Relaxed crystal structures

Cr3AsN (I4/mcm), relaxed in PBE:
{"group": "I4/mcm", "cell": {"a": 5.33, "c": 8.057}, "sites": [["Cr", "4a", 0, 0, 0.25], ["Cr", "8h", 0.1779, 0.6779, 0], ["As", "4b", 0, 0.5, 0.25], ["N", "4c", 0, 0, 0]]}

CrTiN2 (P4/mmm), relaxed in PBE:
{"group": "P4/mmm", "cell": {"a": 2.966, "c": 4.186}, "sites": [["Cr", "1a", 0, 0, 0], ["Ti", "1d", 0.5, 0.5, 0.5], ["N", "1c", 0.5, 0.5, 0], ["N", "1b", 0, 0, 0.5]]}

CrTi3N4 (Pm-3m), relaxed in PBE:
{"group": "Pm-3m", "cell": {"a": 4.22}, "sites": [["Cr", "1a", 0, 0, 0], ["Ti", "3c", 0, 0.5, 0.5], ["N", "3d", 0.5, 0, 0], ["N", "1b", 0.5, 0.5, 0.5]]}

CrMnAs2 (P21/m), relaxed in PBE:
{"group": "P2_1/m", "cell": {"a": 5.558, "b": 3.508, "c": 6.15, "beta": 89.82}, "sites": [["Mn", "2e", 0.004, 0.25, 0.2003], ["Cr", "2e", 0.5058, 0.25, 0.2978], ["As", "2e", 0.1972, 0.25, 0.5818], ["As", "2e", 0.7063, 0.25, 0.9186]]}

CrPt5As (P4/mmm), relaxed in PBE:
{"group": "P4/mmm", "cell": {"a": 3.962, "c": 7.168}, "sites": [["Cr", "1c", 0.5, 0.5, 0], ["Pt", "1a", 0, 0, 0], ["Pt", "4i", 0, 0.5, 0.274], ["As", "1b", 0, 0, 0.5]]}

Sc3CrN4 (Pm-3m), relaxed in PBE:
{"group": "Pm-3m", "cell": {"a": 4.423}, "sites": [["Cr", "1a", 0, 0, 0], ["Sc", "3c", 0, 0.5, 0.5], ["N", "3d", 0.5, 0, 0], ["N", "1b", 0.5, 0.5, 0.5]]}

CrNb3N3 (Pm-3m), relaxed in PBE:
{"group": "Pm-3m", "cell": {"a": 4.325}, "sites": [["Cr", "1a", 0, 0, 0], ["Nb", "3c", 0, 0.5, 0.5], ["N", "3d", 0.5, 0, 0]]}

CrNb3N4 (Pm-3m), relaxed in PBE:
{"group": "Pm-3m", "cell": {"a": 4.372}, "sites": [["Cr", "1a", 0, 0, 0], ["Nb", "3c", 0, 0.5, 0.5], ["N", "3d", 0.5, 0, 0], ["N", "1b", 0.5, 0.5, 0.5]]}

CrNiAs (Pnma), relaxed in PBE:
{"group": "Pnma", "cell": {"a": 6.15, "b": 3.676, "c": 7.107}, "sites": [["Cr", "4c", 0.0353, 0.25, 0.6738], ["Ni", "4c", 0.1366, 0.25, 0.0603], ["As", "4c", 0.7524, 0.25, 0.128]]}
